Relaxed structures: amorphous SiO2/HfO2 with an oxide layer of 75% Ge and 25% Ag

Each slab has the added oxide between SiO2 below and HfO2 above. Learned potentials melted, quenched and relaxed it. DFT then relaxed only its middle, for up to 12 steps.

A slab (Ag2Ge6Hf24O109Si24), relaxed in r2SCAN:
165
Lattice="10.5 0 0 0 10.5 0 0 0 29" pbc="T T F"
O 10.183 8.895 5.275
O 0.717 1.18 5.499
O 9.416 6.224 5.547
O 10.373 3.712 5.624
O 7.665 4.291 5.896
O 4.187 0.811 5.993
O 5.076 3.48 6.038
Si 9.2 7.764 6.041
Si 0.645 10.102 5.971
O 7.568 8.087 6.095
O 2.205 9.547 6.126
O 2.51 2.918 6.175
Si 9.216 4.729 6.2
Si 0.905 2.618 6.301
O 4.89 8.663 6.448
Si 3.995 2.358 6.567
Si 6.223 4.49 6.644
O 5.842 6.102 6.606
Si 3.746 9.859 6.667
Si 6.169 7.696 6.904
O 10.27 10.38 7.304
O 9.73 7.758 7.576
O 9.373 4.705 7.83
O 0.59 2.769 7.921
O 4.166 2.169 8.188
O 6.368 3.982 8.172
Si 9.988 9.17 8.318
O 3.679 10.112 8.287
O 6.127 0.39 8.469
O 6.428 7.874 8.527
Si 10.389 3.931 8.843
Si 4.596 0.791 8.95
O 0.977 9.071 8.938
O 8.571 9.499 8.995
O 8.403 1.509 9.208
O 3.007 6.485 9.232
Si 7.495 0.172 9.304
O 0.926 5.022 9.331
Si 6.397 4.357 9.731
O 7.173 5.764 9.942
Si 6.485 7.23 10.032
O 9.719 3.484 10.22
O 4.855 4.54 10.192
Si 1.687 6.119 10.154
Si 3.976 5.88 10.44
O 4.46 0.945 10.521
Si 8.586 2.419 10.515
Si 1.177 8.874 10.552
O 7.157 3.23 10.677
O 5.014 7.083 10.687
O 0.741 7.304 10.724
O 7.023 0.059 10.859
O 7.242 8.061 11.187
O 2.653 9.027 11.199
O 0.182 9.957 11.245
O 1.836 2.006 11.41
O 2.653 5.551 11.371
Ge 3.412 1.535 11.807
O 9.091 1.587 11.834
Si 7.193 9.435 12.022
Si 9.78 0.181 12.368
O 4.433 2.835 12.485
O 8.62 9.624 12.729
Ag 6.769 2.162 12.827
Si 3.032 9.173 12.797
O 3.529 0.206 13.003
O 4.602 5.509 13.077
O 6.109 9.735 13.183
Ag 1.157 2.839 13.273
O 4.012 8.015 13.344
Si 4.454 3.984 13.634
O 1.682 8.859 13.613
O 10.47 0.461 13.81
Si 4.676 6.765 14.116
O 6.236 7.203 14.351
O 5.828 3.815 14.458
O 3.113 3.889 14.527
Ge 0.672 9.638 14.77
O 6.725 1.339 14.947
Ge 6.12 10.218 14.881
O 10.1 8.28 15.054
O 1.077 2.769 15.528
O 4.197 6.311 15.594
O 8.034 3.355 15.73
O 0.314 5.614 15.782
O 7.341 9.27 15.836
O 4.702 10.038 15.85
Ge 6.288 2.933 15.936
O 8.375 6.521 15.882
Ge 6.982 7.538 15.868
Si 9.924 6.972 15.958
Ge 2.767 3.046 16.06
O 4.414 2.268 16.176
Hf 9.853 3.608 16.155
O 1.376 10.291 16.172
O 5.831 4.284 17.196
O 2.716 4.4 17.302
O 6.119 7.202 17.393
Hf 4.482 0.632 17.537
Hf 4.483 5.825 17.517
O 10.273 7.33 17.525
O 2.514 1.888 17.595
O 6.479 1.887 17.555
O 9.809 2.032 17.611
O 9.821 4.618 17.831
O 2.713 6.938 17.782
O 9.623 9.948 17.789
Hf 0.95 0.44 18.036
Hf 1.07 5.707 18.007
Hf 7.904 0.417 18.184
O 3.084 9.954 18.337
O 6.002 9.968 18.344
Hf 6.152 3.32 19.14
Hf 9.714 8.373 19.236
Hf 2.786 3.133 19.266
Hf 9.644 3.233 19.314
O 4.416 4.475 19.296
Hf 6.444 8.18 19.27
Hf 2.652 8.27 19.271
O 0.941 9.454 19.447
O 4.514 1.817 19.523
O 7.871 4.144 19.453
O 1.131 4.29 19.466
O 4.565 7.302 19.585
O 8.027 9.492 19.604
O 1.041 1.727 19.712
O 8.12 1.653 19.701
O 0.975 6.949 19.701
O 8.065 7.037 19.66
O 2.772 8.145 21.35
O 6.277 8.142 21.347
O 2.774 2.895 21.351
O 6.273 2.893 21.352
O 9.78 2.897 21.353
O 9.784 8.147 21.351
O 6.274 0.365 21.545
O 9.776 0.368 21.55
O 2.77 5.617 21.548
O 6.273 5.615 21.544
O 9.774 5.618 21.544
O 2.775 0.368 21.551
Hf 1.025 1.483 21.837
Hf 4.523 1.481 21.836
Hf 8.023 1.48 21.837
Hf 1.023 6.735 21.834
Hf 4.521 6.73 21.83
Hf 8.022 6.73 21.832
Hf 2.77 4.145 22.936
Hf 6.27 4.144 22.936
Hf 9.773 4.147 22.937
Hf 2.774 9.394 22.936
Hf 6.274 9.391 22.934
Hf 9.777 9.396 22.938
O 4.522 2.848 23.309
O 8.019 2.849 23.308
O 1.024 2.853 23.309
O 1.024 8.101 23.31
O 4.525 8.096 23.303
O 8.024 8.098 23.303
O 1.026 0.043 23.366
O 4.526 0.038 23.361
O 8.022 0.04 23.362
O 1.02 5.295 23.363
O 4.522 5.289 23.358
O 8.022 5.291 23.359

A slab (Ag2Ge6Hf24O109Si24), relaxed in r2SCAN:
165
Lattice="10.5 0 0 0 10.5 0 0 0 29" pbc="T T F"
O 1.71 0.561 5.213
O 2.025 3.406 5.34
O 2.77 6.049 5.603
O 9.518 6.581 5.593
O 8.828 3.955 5.652
O 4.935 7.755 5.716
O 2.35 8.626 5.721
O 10.242 9.147 5.687
Si 1.447 2 5.934
O 10.325 1.927 6.057
Si 1.227 9.735 6.056
O 7.623 1.511 6.162
Si 3.375 7.465 6.171
Si 2.111 4.739 6.317
O 7.717 8.217 6.267
Si 8.882 2.516 6.429
Si 9.522 5.212 6.435
Si 9.323 7.994 6.375
Si 6.15 8.318 6.687
O 0.576 4.932 6.815
O 5.924 9.937 6.78
Si 6.875 0.625 7.328
O 2.175 1.933 7.391
O 3.033 4.495 7.612
O 1.116 10.161 7.646
O 8.635 5.38 7.803
O 3.365 7.484 7.797
O 9.944 7.774 7.881
O 8.842 2.826 8.026
O 5.944 7.46 8.067
O 8.086 10.448 8.173
O 5.98 1.523 8.32
Si 1.67 0.915 8.543
Si 8.258 4.146 8.778
Si 4.543 7.228 8.886
O 6.67 3.954 9.001
Si 3.376 4.433 9.17
O 2.883 0.3 9.422
Si 5.77 2.688 9.415
O 4.243 3.104 9.401
O 4.248 5.757 9.522
Si 10.102 7.983 9.477
O 0.786 1.807 9.58
Si 8.193 10.236 9.789
O 9.589 9.455 9.928
O 2.064 4.157 10.087
O 1.131 7.847 10.078
O 4.534 8.255 10.102
O 9.034 4.273 10.166
O 9.162 7.004 10.39
O 6.88 9.481 10.409
O 8.408 1.092 10.643
Si 1.459 2.781 10.733
O 6.142 2.3 10.931
Si 3.025 0.371 11.046
Si 5.45 9.11 11.12
O 4.544 10.428 11.384
O 2.592 1.88 11.476
Si 1.419 8.321 11.627
Si 7.457 1.834 11.739
Si 9.432 4.023 11.703
O 1.907 9.859 11.676
O 0.336 3.236 11.79
Si 9.294 6.998 12.023
O 8.291 3.081 12.355
O 10.463 8.105 12.37
O 9.55 5.459 12.45
O 5.623 8.228 12.464
O 2.445 7.474 12.556
O 8.048 7.614 12.82
O 7.026 0.794 12.889
Ag 9.015 9.993 13.412
Si 6.592 7.497 13.556
O 4.02 0.926 13.81
O 6.33 5.929 13.834
Ge 2.301 7.54 14.319
O 6.298 3.137 14.409
Hf 5.884 1.274 14.502
O 3.619 6.573 14.894
O 6.493 8.373 14.912
O 2.277 9.263 14.938
Ge 6.484 4.723 15.121
O 0.815 7.162 15.072
Ge 3.117 0.305 15.153
O 9.139 8.922 15.454
O 7.349 0.469 15.564
O 1.745 1.3 15.602
O 2.203 4.14 15.586
O 7.958 4.859 16.027
Ge 7.544 9.279 16.018
Ge 3.472 5.276 16.08
O 4.593 0.277 16.174
O 5.107 4.687 16.188
Hf 0.421 8.561 16.533
Ge 1.792 2.754 16.606
Ag 8.763 1.664 17.017
O 10.343 10.293 17.515
O 3.188 2.601 17.624
O 0.291 2.826 17.55
O 9.76 7.335 17.608
O 6.835 9.301 17.621
O 3.146 5.793 17.68
O 2.051 8.283 17.694
Hf 8.482 5.569 17.843
O 6.483 1.702 17.952
O 6.884 6.636 18.002
Hf 5.229 0.139 18.152
O 3.217 0.128 18.73
O 8.164 3.884 18.931
O 10.305 5.274 18.939
Hf 10.048 0.015 19.424
Hf 6.858 7.964 19.428
Hf 2.883 8.702 19.415
O 5.055 9.002 19.351
Hf 3.127 2.097 19.528
Hf 6.557 2.837 19.538
Hf 10.442 3.387 19.514
O 4.744 3.757 19.529
Hf 3.411 5.31 19.522
Hf 10.322 7.326 19.578
O 8.736 9.01 19.599
O 1.909 3.853 19.736
O 0.988 9.167 19.903
O 5.064 1.291 20.03
O 1.19 1.431 19.999
O 8.712 1.507 19.99
O 1.785 6.69 20.048
O 4.882 6.553 20.084
O 8.444 6.564 20.056
O 3.234 2.66 21.679
O 6.734 2.667 21.684
O 10.228 2.663 21.673
O 3.242 7.908 21.674
O 6.749 7.915 21.678
O 10.233 7.91 21.669
O 3.241 0.133 21.866
O 6.739 0.137 21.873
O 10.235 0.136 21.863
O 3.239 5.381 21.875
O 6.738 5.387 21.881
O 10.238 5.381 21.871
Hf 1.487 1.248 22.152
Hf 4.989 1.251 22.165
Hf 8.487 1.255 22.158
Hf 1.488 6.494 22.156
Hf 4.989 6.499 22.163
Hf 8.491 6.503 22.16
Hf 3.235 3.91 23.267
Hf 6.736 3.917 23.271
Hf 10.234 3.911 23.262
Hf 3.24 9.162 23.257
Hf 6.744 9.165 23.263
Hf 10.239 9.163 23.253
O 1.479 2.614 23.628
O 4.982 2.617 23.64
O 8.487 2.622 23.636
O 1.488 7.867 23.622
O 4.994 7.867 23.633
O 8.498 7.871 23.635
O 1.486 5.057 23.69
O 4.983 5.06 23.695
O 8.488 5.065 23.692
O 1.49 10.308 23.677
O 4.989 10.308 23.687
O 8.492 10.315 23.685

A slab (Ag2Ge6Hf24O109Si24), relaxed in r2SCAN:
165
Lattice="10.5 0 0 0 10.5 0 0 0 29" pbc="T T F"
O 8.546 9.016 5.097
O 9.991 1.163 5.294
O 8.214 6.169 5.327
O 1.482 3.083 5.723
O 9.409 3.753 5.74
Si 9.007 10.452 5.849
O 6.736 4.058 5.923
Si 7.879 7.685 5.861
O 2.165 5.665 6.006
O 6.249 7.796 6.016
O 7.59 0.715 6.066
Si 10.462 2.546 6.083
Si 8.198 4.75 6.17
O 4.088 3.887 6.343
O 3.49 7.952 6.31
Si 2.477 4.132 6.491
O 5.176 10.099 6.532
Si 4.969 8.501 6.754
Si 2.273 7.023 6.904
Si 5.566 3.624 6.971
O 0.841 7.789 6.953
Si 6.334 0.602 7.084
O 9.816 9.944 7.174
O 5.664 2.043 7.284
O 8.616 7.689 7.298
O 10.492 2.224 7.666
Si 10.016 8.405 7.675
O 8.33 4.993 7.787
O 2.137 4.033 8.075
O 4.992 8.235 8.343
O 6.987 0.029 8.449
O 5.89 4.426 8.37
O 2.608 6.528 8.429
Si 0.131 1.527 9.087
Si 7.31 4.896 9.051
O 1.197 0.316 9.228
Si 2.265 5.169 9.236
O 10.233 8.219 9.232
O 9.139 1.163 9.501
O 2.704 8.829 9.741
Si 7.812 0.334 9.785
Si 4.305 8.485 9.811
O 7.24 6.293 9.912
O 7.894 3.83 10.132
O 0.672 2.568 10.15
O 3.478 4.872 10.238
O 0.919 5.134 10.183
O 8.334 9.513 10.544
O 4.937 9.845 10.492
Si 1.788 9.951 10.475
O 6.847 1.226 10.657
Si 9.702 8.648 10.689
O 4.72 2.796 10.892
O 4.49 7.339 10.968
Si 0.701 3.808 11.127
O 0.501 9.387 11.324
Si 7.692 6.74 11.44
Si 3.653 3.892 11.516
O 9.202 7.343 11.481
O 2.741 0.24 11.557
Si 5.951 2.052 11.662
Si 8.2 3.949 11.727
Si 4.288 10.336 11.924
O 2.081 3.552 11.985
O 9.807 3.782 11.981
O 6.686 7.752 12.171
O 7.773 5.38 12.311
O 7.105 2.943 12.449
Si 5.084 7.663 12.494
O 5.17 1.008 12.632
O 4.377 4.41 12.821
O 4.402 9.084 12.921
O 4.829 6.743 13.767
O 9.793 1.5 14.345
Ag 1.327 2.464 14.331
Ag 7.639 1.977 14.513
Hf 4.088 5.104 14.657
O 2.279 5.814 14.905
O 3.381 3.168 15
O 9.835 9.258 15.388
O 9.918 6.383 15.488
O 3.587 0.3 15.659
Ge 9.857 0.489 15.729
O 6.133 1.638 16.037
O 7.449 7.897 15.97
Ge 1.076 6.135 16.083
Ge 9.194 7.842 16.152
O 5.244 4.686 16.344
Hf 4.213 2.124 16.366
O 0.9 0.876 16.47
O 1.406 7.683 16.826
O 4.859 8.157 16.761
Ge 3.925 9.648 16.875
O 8.676 0.808 16.998
O 1.017 4.662 17.113
Ge 6.513 8.083 17.451
Hf 6.89 1.165 17.799
O 4.92 0.139 17.98
O 2.892 2.379 17.973
O 7.783 3.213 18.037
O 9.425 7.724 17.953
Hf 6.186 4.545 18.058
O 2.598 9.705 18.131
O 7.217 9.531 18.243
Hf 1.266 1.172 18.345
O 5.36 2.678 18.281
O 6.928 6.522 18.253
Hf 0.985 8.252 18.714
Ge 1.071 4.626 18.872
O 1.876 6.32 18.95
O 0.213 2.776 18.956
O 0.069 10.154 18.977
O 4.697 4.869 19.424
O 4.795 8.118 19.506
O 9.978 5.019 19.561
Hf 8.846 3.132 19.705
Hf 8.611 6.561 19.717
Hf 8.756 9.649 19.735
Hf 3.888 2.711 19.765
Hf 3.661 6.568 19.85
O 8.044 1.156 19.904
Hf 3.945 9.975 19.852
O 2.395 1.076 20.173
O 2.243 4.204 20.161
O 7.539 4.694 20.194
O 10.056 7.974 20.21
O 7.51 8.133 20.339
O 2.372 8.317 20.296
O 4.961 1.12 20.351
O 3.467 2.88 21.88
O 8.717 2.881 21.887
O 3.469 6.379 21.879
O 8.719 6.377 21.886
O 3.468 9.876 21.879
O 8.72 9.878 21.887
O 0.939 2.883 22.076
O 6.191 2.884 22.079
O 0.941 6.382 22.077
O 6.193 6.384 22.08
O 0.94 9.883 22.078
O 6.192 9.885 22.078
Hf 2.054 1.134 22.363
Hf 7.306 1.134 22.37
Hf 2.055 4.633 22.363
Hf 7.307 4.634 22.372
Hf 2.056 8.133 22.364
Hf 7.308 8.134 22.371
Hf 4.72 2.883 23.464
Hf 9.972 2.882 23.47
Hf 4.72 6.383 23.465
Hf 9.972 6.382 23.469
Hf 4.719 9.882 23.464
Hf 9.972 9.882 23.471
O 3.425 1.131 23.834
O 8.676 1.134 23.843
O 3.426 4.634 23.835
O 8.677 4.634 23.846
O 3.426 8.131 23.837
O 8.678 8.13 23.844
O 0.618 1.134 23.891
O 5.866 1.133 23.892
O 0.619 4.632 23.89
O 5.866 4.633 23.892
O 0.618 8.134 23.89
O 5.866 8.135 23.891

A slab (Ag2Ge6Hf24O109Si24), relaxed in r2SCAN:
165
Lattice="10.5 0 0 0 10.5 0 0 0 29" pbc="T T F"
O 1.194 2.421 5.157
O 9.444 0.815 5.516
O 1.853 4.984 5.539
O 3.773 2.955 5.582
O 1.628 7.661 5.634
O 5.391 8.342 5.79
O 7.312 9.922 5.815
O 5.031 0.62 5.93
Si 2.246 3.444 5.874
O 3.962 6.274 5.86
O 1.341 10.381 5.935
Si 0.433 1.247 5.978
O 9.752 8.802 6.105
Si 2.404 6.354 6.229
O 6.418 5.698 6.361
Si 0.856 8.887 6.373
Si 5.823 9.786 6.404
Si 8.786 10.09 6.368
Si 4.861 2.137 6.489
O 6.269 3.005 6.501
Si 5.295 6.881 6.504
Si 6.443 4.4 7.353
O 0.125 1.775 7.482
O 2.088 3.343 7.473
O 2.34 6.485 7.858
O 4.353 1.982 8.04
O 1.108 8.76 7.97
O 5.719 9.681 8.033
O 8.699 10.322 7.983
O 5.27 7.155 8.106
O 5.158 4.375 8.349
O 7.704 4.504 8.384
Si 0.986 2.712 8.462
Si 1.553 7.498 8.872
Si 5.941 8.342 8.961
O 0.121 3.906 9.109
Si 4.534 3.123 9.154
O 7.542 8.335 9.245
O 0.298 6.628 9.416
Si 8.273 9.796 9.442
O 1.476 1.728 9.632
O 3.228 3.782 9.809
Si 7.78 4.383 10.044
O 7.24 0.359 10.11
Si 0.151 5.181 10.09
O 2.422 8.065 10.085
O 5.402 2.384 10.299
O 5.219 8.491 10.388
O 9.534 9.606 10.418
O 7.914 2.842 10.558
O 6.452 5.016 10.733
O 9.116 5.128 10.676
Si 6.772 1.709 10.851
O 2.659 0.044 11.202
Si 1.68 1.339 11.184
O 1.384 4.993 11.169
Si 2.763 4.085 11.322
Si 2.366 8.953 11.448
O 0.277 0.894 11.881
O 2.305 2.649 11.921
Si 10.15 9.872 11.899
Si 5.107 8.284 11.993
O 4.054 4.735 12.065
Si 5.624 5.247 12.131
O 0.885 8.83 12.083
O 6.536 1.414 12.414
O 5.641 6.827 12.38
O 3.54 8.392 12.386
O 5.948 9.382 12.804
Ag 9.937 4.211 12.871
O 9.02 9.647 13.004
O 6.453 4.512 13.317
Si 6.05 0.327 13.531
O 4.597 0.76 14.117
O 1.198 4.891 14.236
O 2.038 2.025 14.461
O 8.903 5.531 14.485
O 7.199 0.283 14.689
Ge 8.686 9.816 14.73
Ge 7.221 5.16 14.779
O 2.141 9.72 14.946
Ge 3.058 0.682 15.021
Ge 1.862 3.592 15.2
O 6.162 6.507 15.174
O 10.157 10.443 15.451
O 8.355 8.367 15.598
O 0.68 7.559 15.771
Hf 10.441 5.749 15.864
O 7.21 3.943 16.015
Ag 5.232 2.657 16.084
Ge 0.838 9.262 16.18
O 3.215 3.942 16.278
O 0.623 3.889 16.478
O 3.498 1.06 16.642
O 3.684 7.071 16.641
Ge 5.377 6.931 16.66
O 8.845 5.916 17.265
O 6.197 8.296 17.427
Hf 8.321 7.938 17.547
O 2.058 9.343 17.613
O 10.107 9.047 17.707
O 6.009 5.689 17.86
O 1.052 5.879 17.891
O 6.661 2.411 18.043
Hf 7.478 4.199 18.046
O 1.183 2.119 18.125
Hf 2.252 3.957 18.104
Hf 2.541 7.381 18.319
Hf 2.645 0.682 18.459
O 3.598 2.617 18.942
O 3.368 5.452 18.945
O 7.861 9.33 18.912
O 4.444 0.184 19.114
O 9.206 3.977 19.173
O 4.196 7.834 19.333
O 9.204 7.363 19.535
Hf 5.883 9.217 19.455
Hf 5.458 2.055 19.559
Hf 10.398 2.292 19.643
Hf 10.396 5.825 19.593
O 9.197 0.811 19.715
Hf 5.13 5.958 19.715
Hf 9.801 9.456 19.694
O 6.302 4.123 19.947
O 1.194 4.045 20.037
O 1.326 7.386 20.029
O 1.286 0.414 20.051
O 6.569 0.526 20.209
O 6.524 7.383 20.157
O 0.093 2.252 21.724
O 5.343 2.251 21.725
O 0.092 5.754 21.722
O 5.342 5.753 21.724
O 0.092 9.254 21.722
O 5.342 9.251 21.723
O 2.621 2.245 21.92
O 7.871 2.246 21.921
O 2.621 5.743 21.919
O 7.871 5.744 21.922
O 2.621 9.245 21.919
O 7.87 9.245 21.919
Hf 1.507 0.495 22.208
Hf 6.758 0.494 22.207
Hf 1.508 3.995 22.208
Hf 6.758 3.996 22.209
Hf 1.508 7.495 22.206
Hf 6.758 7.495 22.208
Hf 4.093 2.244 23.31
Hf 9.345 2.245 23.309
Hf 4.093 5.744 23.309
Hf 9.344 5.745 23.308
Hf 4.094 9.243 23.308
Hf 9.344 9.245 23.308
O 0.139 0.5 23.681
O 2.949 0.494 23.734
O 5.389 0.496 23.68
O 8.199 0.495 23.732
O 0.139 4 23.678
O 2.948 3.993 23.734
O 5.388 3.999 23.68
O 8.198 3.995 23.736
O 0.139 7.5 23.678
O 2.948 7.493 23.732
O 5.389 7.499 23.681
O 8.199 7.495 23.733

A slab (Ag2Ge6Hf24O109Si24), relaxed in r2SCAN:
165
Lattice="10.5 0 0 0 10.5 0 0 0 29" pbc="T T F"
O 4.05 3.231 5.229
O 6.595 4.036 5.301
O 1.349 4.02 5.481
O 7.47 6.649 5.492
O 6.12 1.372 5.638
O 5.039 7.69 5.647
O 3.249 5.728 5.711
Si 5.555 2.891 5.813
O 6.96 9.418 5.848
O 9.084 4.483 5.9
Si 2.902 4.169 5.961
Si 7.578 5.099 6.066
Si 6.583 7.89 6.128
O 8.576 0.774 6.32
Si 0.034 3.964 6.466
Si 3.808 7.034 6.476
Si 7.029 0.372 6.574
O 2.605 8.134 6.585
O 0.534 10.145 6.817
O 0.008 2.388 6.853
Si 9.966 0.881 7.13
O 5.448 2.96 7.42
Si 1.488 8.949 7.471
O 2.979 3.756 7.553
O 6.995 5.216 7.601
O 0.316 5.029 7.657
O 4.504 6.445 7.85
O 6.71 7.757 7.752
O 0.514 7.755 8.027
O 6.599 0.377 8.199
Si 6.077 6.374 8.319
Si 4.164 3.02 8.377
O 2.411 9.719 8.557
O 9.461 0.794 8.66
Si 0.559 6.25 8.668
O 3.743 1.508 8.785
Si 7.875 0.593 9.279
O 2.009 6.014 9.347
Si 2.897 0.414 9.564
O 4.683 3.906 9.627
O 9.93 5.914 9.833
O 6.253 6.296 9.912
O 7.468 1.986 9.96
O 10.405 3.244 10.223
O 1.695 1.231 10.315
O 7.728 9.91 10.363
O 3.174 7.934 10.559
O 3.963 10.332 10.633
Si 9.633 4.601 10.753
Si 2.665 6.443 10.752
O 8.074 4.246 10.909
Si 0.984 2.416 11.144
Ge 5.197 4.559 11.191
Si 7.435 2.798 11.333
O 3.786 5.517 11.396
Si 6.535 7 11.39
Si 4.102 8.937 11.404
O 5.595 8.324 11.452
O 1.946 3.617 11.722
O 7.995 7.594 11.747
O 5.928 3.108 11.857
O 1.576 6.352 11.945
Ge 8.023 9.343 12.017
O 10.153 4.777 12.305
O 6.156 5.698 12.26
O 9.575 10.115 12.276
O 0.311 1.828 12.49
O 8.221 1.984 12.477
Si 1.256 4.879 12.512
O 3.585 9.135 12.888
Si 9.478 1.075 12.981
O 7.213 9.756 13.513
O 1.69 4.808 14.085
O 4.375 4.413 14.159
O 1.42 8.689 14.224
Si 3.033 8.583 14.278
O 3.409 7.015 14.45
O 9.291 0.882 14.596
O 1.6 1.965 15.01
O 9.361 8.529 15.046
Ge 5.856 4.583 15.125
Ge 3.373 5.479 15.184
Ge 1.21 3.599 15.369
O 7.067 5.773 15.413
O 3.759 9.414 15.436
Ag 9.295 5.722 15.534
Si 0.404 8.528 15.473
Hf 7.817 9.676 15.469
O 6.349 2.991 15.552
O 10.023 3.489 15.644
O 6.464 8.357 16.048
Ag 3.442 1.524 16.182
O 0.676 7.075 16.186
Hf 10.202 1.385 16.335
O 2.225 4.751 16.432
O 4.758 5.479 16.398
O 0.815 9.8 16.449
O 6.346 0.495 16.713
Hf 5.029 9.52 16.952
O 8.92 10.428 17.203
O 1.231 2.293 17.446
Hf 6.716 2.484 17.412
Hf 6.516 6.397 17.411
O 8.834 2.28 17.686
O 8.26 7.196 17.686
O 2.869 7.596 17.762
O 7.303 4.422 17.877
Hf 1.279 6.198 17.893
O 3.5 10.473 17.897
Hf 1.879 9.413 18.236
O 4.98 2.84 18.296
O 5.48 8.11 18.394
O 10.35 5.047 18.571
O 0.438 7.804 18.831
O 0.564 0.281 19.072
Ge 1.167 1.998 19.129
O 5.221 5.681 19.179
Hf 8.958 0.669 19.269
Hf 8.823 3.997 19.287
Hf 9.057 7.522 19.419
Hf 4.108 4.069 19.508
Hf 3.978 7.37 19.469
O 2.65 5.639 19.604
O 7.639 2.166 19.829
O 8.225 9.314 19.831
O 10.184 2.449 19.885
O 2.611 2.534 19.893
O 8.085 5.794 19.99
O 2.745 8.967 19.984
O 3.901 0.501 21.575
O 9.15 0.502 21.568
O 3.898 3.997 21.575
O 9.148 3.999 21.57
O 3.896 7.495 21.569
O 9.146 7.497 21.563
O 1.371 0.5 21.768
O 6.618 0.497 21.765
O 1.368 3.998 21.769
O 6.617 3.996 21.768
O 1.365 7.498 21.758
O 6.616 7.497 21.758
Hf 7.732 5.748 22.047
Hf 7.732 9.247 22.045
Hf 2.485 2.25 22.059
Hf 7.734 2.247 22.052
Hf 2.482 5.75 22.053
Hf 2.482 9.247 22.05
Hf 5.146 0.495 23.159
Hf 10.396 0.497 23.156
Hf 5.146 3.996 23.16
Hf 10.393 3.998 23.158
Hf 5.145 7.495 23.153
Hf 10.393 7.497 23.15
O 9.096 2.25 23.53
O 3.848 2.25 23.539
O 3.846 5.751 23.53
O 9.095 5.753 23.526
O 3.848 9.246 23.525
O 9.097 9.249 23.52
O 1.039 2.248 23.583
O 6.291 2.244 23.579
O 6.29 5.748 23.575
O 1.038 5.751 23.577
O 1.04 9.245 23.575
O 6.291 9.243 23.575
